Relaxed structures: P-31m PbSb2O6(10-11) on P63mc CdS(10-10)

3 cells of PbSb2O6(10-11) on 4 of CdS(10-10), with [01-1-1] along [2-42-3]; the film is strained by +4.1% and −4.2% in the plane and −0.4% along its normal. The learned potential PET-MAD placed the film on the substrate, for up to three pairs of terminations. DFT then relaxed up to 6 Å on each side of the interface, with the rest of the substrate held and the rest of the film rigid, and the same atoms of each slab alone.

The interface (48 Cd, 108 O, 18 Pb, 48 S and 36 Sb atoms), relaxed in r2SCAN+rVV10:
258
Lattice="8.2985 6.7608 0 -8.2985 6.7608 0 0 0 53.76" pbc="T T F"
S -2.075 4.019 6.586
S 2.075 4.019 6.586
S -2.075 10.78 6.586
S 2.075 10.78 6.586
Cd -6.221 6.305 7.338
Cd -2.071 6.305 7.338
Cd 2.078 6.305 7.338
Cd 6.227 6.305 7.338
Cd 0 3.365 7.826
Cd -4.149 10.125 7.826
Cd 0 10.125 7.826
Cd 4.149 10.125 7.826
S 0.002 0.775 7.975
S -4.147 7.536 7.975
S 0.002 7.536 7.975
S 4.151 7.536 7.975
S -4.149 4.176 10.292
S 0 4.176 10.292
S 4.149 4.176 10.292
S 0 10.937 10.292
Cd -4.149 6.713 10.394
Cd 0 6.713 10.394
Cd 4.149 6.713 10.394
Cd 0 13.474 10.394
Cd -2.075 3.383 11.518
Cd 2.075 3.383 11.518
S -6.224 7.603 11.518
S -2.075 7.603 11.518
S 2.075 7.603 11.518
S 6.224 7.603 11.518
Cd -2.075 10.144 11.518
Cd 2.075 10.144 11.518
S -2.075 4.223 13.914
S 2.075 4.223 13.914
Cd -6.224 6.764 13.914
Cd -2.075 6.764 13.914
Cd 2.075 6.764 13.914
Cd 6.224 6.763 13.914
S -2.075 10.984 13.914
S 2.075 10.984 13.914
S 0 0.842 15.112
Cd -4.149 3.383 15.112
Cd 0 3.383 15.112
Cd 4.149 3.383 15.112
S -4.149 7.603 15.112
S 0 7.603 15.112
S 4.149 7.603 15.112
Cd 0 10.144 15.112
Cd 0 0.003 17.507
S -4.149 4.223 17.507
S 0 4.223 17.507
S 4.149 4.223 17.507
Cd -4.149 6.763 17.507
Cd 0 6.764 17.507
Cd 4.149 6.763 17.507
S 0 10.984 17.507
Cd -2.075 3.383 18.705
Cd 2.075 3.383 18.705
S -6.224 7.603 18.705
S -2.075 7.603 18.705
S 2.075 7.603 18.705
S 6.224 7.603 18.705
Cd -2.075 10.144 18.705
Cd 2.075 10.144 18.705
S -2.075 4.223 21.101
S 2.075 4.223 21.101
Cd -6.224 6.764 21.101
Cd -2.075 6.764 21.101
Cd 2.075 6.764 21.101
Cd 6.224 6.763 21.101
S -2.075 10.984 21.101
S 2.075 10.984 21.101
S 0.003 1.034 22.099
S -4.145 7.716 22.134
Cd 0.005 9.978 22.185
Cd 4.152 3.502 22.335
S 4.145 7.544 22.322
Cd 4.15 10.071 22.281
Cd -0.011 3.591 22.434
S -0.007 7.462 22.435
Cd -4.069 6.529 24.311
Cd 8.068 6.725 24.316
S 0.009 10.985 24.501
S -4.022 4.094 24.703
S 4.086 4.31 24.731
Cd 4.077 6.878 24.823
S -0.012 4.223 24.927
Cd -0.115 6.824 24.988
S -6.253 7.148 25.403
Cd 2.179 3.044 25.666
S -2.395 7.792 25.679
Cd -2.016 10.292 25.704
S 2.047 7.992 25.82
S 6.288 7.277 25.895
Cd -2.078 3.045 26.016
Cd 2.027 10.665 25.958
O -6.182 6.143 26.697
O -0.856 9.339 27.624
O 1.893 2.649 27.745
O 4.627 9.311 27.693
O 3.708 6.426 27.958
O -1.741 6.336 28.214
Sb 2.993 8.154 28.192
O -3.555 9.776 28.222
O 1.945 9.94 28.245
Sb 0.243 1.325 28.253
O -0.947 3.022 28.313
Sb -2.387 8.115 28.257
Pb 5.614 5.519 28.714
Pb 0.218 5.402 28.796
Pb -5.019 5.37 28.92
O -4.169 7.54 29.094
O 1.237 7.646 29.062
O 6.705 7.518 29.32
Sb -5.209 9.255 29.291
Sb 0.27 9.382 29.266
Sb -2.575 2.439 29.381
O -0.184 11.25 29.74
O -3.077 4.323 29.822
O 2.552 4.341 29.794
O 1.402 1.525 29.915
O 3.963 8.435 29.948
O -1.416 8.542 29.955
O -0.648 5.41 31.055
O 4.881 5.439 31.064
O -6.156 5.455 31.068
O 1.04 9.488 31.125
O -1.772 2.682 31.211
O -4.475 9.41 31.165
Sb 0.412 11.292 31.643
Sb -2.364 4.497 31.681
Sb 3.181 4.485 31.651
O -3.434 6.159 31.903
O 2.095 6.153 31.91
O -0.646 12.939 31.969
Pb 0.378 1.617 32.226
Pb -2.387 8.398 32.226
Pb 3.096 8.382 32.239
O -4.044 3.81 32.541
O 1.494 3.803 32.521
O -1.278 10.574 32.481
Sb -5.123 5.462 32.771
Sb 0.409 5.462 32.771
Sb 5.942 5.462 32.771
O -5.766 7.283 33.245
O -0.233 7.283 33.245
O 5.299 7.283 33.245
O -1.286 4.521 33.347
O 4.246 4.521 33.347
O 1.48 11.281 33.347
O -0.656 1.588 34.557
O -3.422 8.349 34.557
O 2.11 8.349 34.557
O -4.473 5.583 34.657
O 1.06 5.583 34.657
O 6.592 5.583 34.657
Sb -5.115 7.407 35.13
Sb 0.417 7.407 35.13
Sb 5.949 7.407 35.13
O 2.095 2.295 35.398
O -0.671 9.056 35.398
O 4.861 9.056 35.398
Pb -2.356 4.49 35.687
Pb 3.176 4.49 35.687
Pb 0.41 11.251 35.687
O -6.802 6.687 35.981
O -1.269 6.687 35.981
O 4.263 6.687 35.981
Sb 0.409 1.575 36.246
Sb -2.357 8.336 36.246
Sb 3.175 8.336 36.246
O -0.233 3.397 36.72
O -3 10.158 36.72
O 2.533 10.158 36.72
O -4.052 7.395 36.822
O 1.48 7.395 36.822
O 7.013 7.395 36.822
O -3.422 4.463 38.032
O 2.11 4.463 38.032
O -0.656 11.223 38.032
O 1.06 1.697 38.133
O -1.707 8.458 38.133
O 3.826 8.458 38.133
Sb 0.417 3.521 38.605
Sb -2.349 10.282 38.605
Sb 3.183 10.282 38.605
O -6.203 5.17 38.874
O -0.671 5.17 38.874
O 4.861 5.17 38.874
Pb -5.122 7.365 39.162
Pb 0.41 7.365 39.162
Pb 5.943 7.365 39.162
O -1.269 2.801 39.456
O -4.035 9.562 39.456
O 1.497 9.562 39.456
Sb -2.357 4.45 39.721
Sb 3.176 4.45 39.721
Sb 0.409 11.211 39.721
O -3 6.272 40.196
O 2.533 6.272 40.196
O -0.233 13.033 40.196
O -4.052 3.509 40.298
O 1.48 3.509 40.298
O -1.286 10.27 40.298
O -6.189 7.337 41.507
O -0.656 7.337 41.507
O 4.876 7.337 41.507
O -1.707 4.572 41.608
O 3.826 4.572 41.608
O 1.06 11.332 41.608
Sb -2.349 6.396 42.08
Sb 3.183 6.396 42.08
Sb 0.417 13.156 42.08
O -0.671 1.284 42.349
O -3.437 8.044 42.349
O 2.095 8.044 42.349
Pb 0.453 3.462 42.575
Pb -2.313 10.223 42.575
Pb 3.22 10.223 42.575
O -4.046 5.682 42.919
O 1.486 5.682 42.919
O -1.28 12.443 42.919
Sb -5.116 7.341 43.214
Sb 0.416 7.341 43.214
Sb 5.948 7.341 43.214
O 2.51 2.388 43.693
O -0.256 9.149 43.693
O 5.277 9.149 43.693
O -6.834 6.412 43.809
O -1.302 6.412 43.809
O 4.23 6.412 43.809
O -0.648 3.505 44.8
O -3.414 10.265 44.8
O 2.118 10.265 44.8
O -4.479 7.459 45.095
O 1.053 7.459 45.095
O 6.585 7.459 45.095
Sb -2.288 2.544 45.566
Sb -5.054 9.305 45.566
Sb 0.478 9.305 45.566
O -3.307 4.267 45.748
O 2.225 4.267 45.748
O -0.541 11.028 45.748
Pb -7.544 6.333 46.169
Pb -2.012 6.333 46.169
Pb 3.521 6.333 46.169
Sb 0.419 3.637 46.442
Sb -2.347 10.398 46.442
Sb 3.185 10.398 46.442
O 1.539 1.985 46.508
O -1.227 8.746 46.508
O 4.305 8.746 46.508
O -5.616 5.307 47.117
O -0.083 5.306 47.117
O 5.449 5.306 47.117
O -1.135 2.595 47.157
O -3.901 9.356 47.157
O 1.631 9.356 47.157

The strained slab of P-31m PbSb2O6(10-11) alone (108 O, 18 Pb and 36 Sb atoms), relaxed in r2SCAN+rVV10:
162
Lattice="8.2985 6.7608 0 -8.2985 6.7608 0 0 0 33.6" pbc="T T F"
O 1.957 2.452 7.099
O -0.809 9.213 7.1
O 4.724 9.213 7.097
O -7.387 6.517 7.166
O -1.854 6.516 7.165
O 3.678 6.517 7.166
O -0.719 3.075 7.741
O -3.484 9.835 7.74
O 2.048 9.836 7.74
Sb 0.403 1.428 7.815
Sb -2.363 8.188 7.815
Sb 3.17 8.189 7.815
Pb -5.459 5.488 8.07
Pb 0.074 5.488 8.07
Pb 5.606 5.488 8.07
O -4.17 7.556 8.504
O 1.363 7.556 8.504
O 6.895 7.556 8.504
Sb -2.422 2.515 8.683
Sb -5.187 9.276 8.683
Sb 0.346 9.276 8.684
O -2.989 4.361 9.142
O 2.542 4.36 9.142
O -0.224 11.121 9.142
O 1.46 1.574 9.456
O -1.305 8.335 9.455
O 4.227 8.333 9.457
O -6.175 5.421 10.424
O -0.641 5.421 10.423
O 4.891 5.422 10.423
O -1.686 2.681 10.548
O -4.452 9.442 10.549
O 1.08 9.443 10.55
Sb -2.357 4.491 11.018
Sb 3.175 4.492 11.018
Sb 0.407 11.253 11.019
O -3.426 6.149 11.308
O 2.106 6.149 11.308
O -0.66 12.911 11.308
Pb 0.369 1.614 11.665
Pb -2.398 8.374 11.665
Pb 3.135 8.374 11.665
O -4.037 3.792 11.888
O 1.495 3.792 11.888
O -1.272 10.551 11.889
Sb -5.123 5.445 12.143
Sb 0.409 5.445 12.143
Sb 5.941 5.445 12.143
O -5.766 7.266 12.617
O -0.234 7.266 12.617
O 5.299 7.266 12.617
O -1.286 4.504 12.719
O 4.246 4.504 12.719
O 1.48 11.264 12.719
O -0.656 1.571 13.928
O -3.422 8.332 13.928
O 2.11 8.332 13.928
O -4.473 5.566 14.029
O 1.059 5.566 14.029
O 6.592 5.566 14.029
Sb -5.116 7.39 14.502
Sb 0.417 7.39 14.502
Sb 5.949 7.39 14.502
O 2.095 2.278 14.77
O -0.671 9.039 14.77
O 4.861 9.039 14.77
Pb -2.356 4.473 15.059
Pb 3.176 4.473 15.059
Pb 0.41 11.234 15.059
O -6.802 6.67 15.352
O -1.27 6.67 15.352
O 4.263 6.67 15.352
Sb 0.409 1.559 15.618
Sb -2.357 8.319 15.618
Sb 3.175 8.319 15.618
O -0.234 3.38 16.092
O -3 10.141 16.092
O 2.533 10.141 16.092
O -4.052 7.378 16.194
O 1.48 7.378 16.194
O 7.012 7.378 16.194
O -3.422 4.446 17.404
O 2.11 4.446 17.404
O -0.656 11.206 17.404
O 1.06 1.68 17.504
O -1.707 8.441 17.504
O 3.826 8.441 17.504
Sb 0.417 3.504 17.977
Sb -2.35 10.265 17.977
Sb 3.183 10.265 17.977
O -6.204 5.153 18.245
O -0.671 5.153 18.245
O 4.861 5.153 18.245
Pb -5.122 7.348 18.534
Pb 0.41 7.348 18.534
Pb 5.942 7.348 18.534
O -1.27 2.784 18.828
O -4.036 9.545 18.828
O 1.497 9.544 18.828
Sb -2.357 4.433 19.093
Sb 3.175 4.433 19.093
Sb 0.409 11.194 19.093
O -3 6.255 19.567
O 2.533 6.255 19.567
O -0.234 13.016 19.567
O -4.052 3.492 19.669
O 1.48 3.492 19.669
O -1.286 10.253 19.669
O -6.189 7.32 20.879
O -0.656 7.32 20.879
O 4.876 7.32 20.879
O -1.707 4.554 20.98
O 3.826 4.555 20.98
O 1.06 11.315 20.98
Sb -2.35 6.379 21.452
Sb 3.183 6.379 21.452
Sb 0.417 13.139 21.452
O -0.671 1.267 21.721
O -3.437 8.027 21.721
O 2.095 8.027 21.721
Pb 0.453 3.445 21.947
Pb -2.313 10.206 21.947
Pb 3.219 10.206 21.947
O -4.046 5.665 22.291
O 1.486 5.665 22.291
O -1.28 12.426 22.291
Sb -5.116 7.324 22.586
Sb 0.416 7.324 22.586
Sb 5.948 7.324 22.586
O 2.51 2.371 23.065
O -0.256 9.132 23.065
O 5.276 9.132 23.065
O -6.835 6.395 23.18
O -1.302 6.395 23.18
O 4.23 6.394 23.18
O -0.648 3.488 24.172
O -3.414 10.248 24.172
O 2.118 10.248 24.172
O -4.48 7.442 24.467
O 1.053 7.442 24.467
O 6.585 7.442 24.467
Sb -2.288 2.527 24.938
Sb -5.054 9.288 24.938
Sb 0.478 9.288 24.938
O -3.308 4.25 25.12
O 2.225 4.25 25.12
O -0.542 11.011 25.12
Pb -7.544 6.316 25.54
Pb -2.012 6.316 25.54
Pb 3.521 6.316 25.54
Sb 0.419 3.62 25.814
Sb -2.347 10.381 25.814
Sb 3.185 10.381 25.814
O 1.539 1.968 25.88
O -1.227 8.729 25.88
O 4.305 8.729 25.88
O -1.135 2.578 26.529
O -5.616 5.29 26.489
O -0.084 5.29 26.489
O 5.449 5.29 26.489
O -3.901 9.339 26.529
O 1.631 9.339 26.529
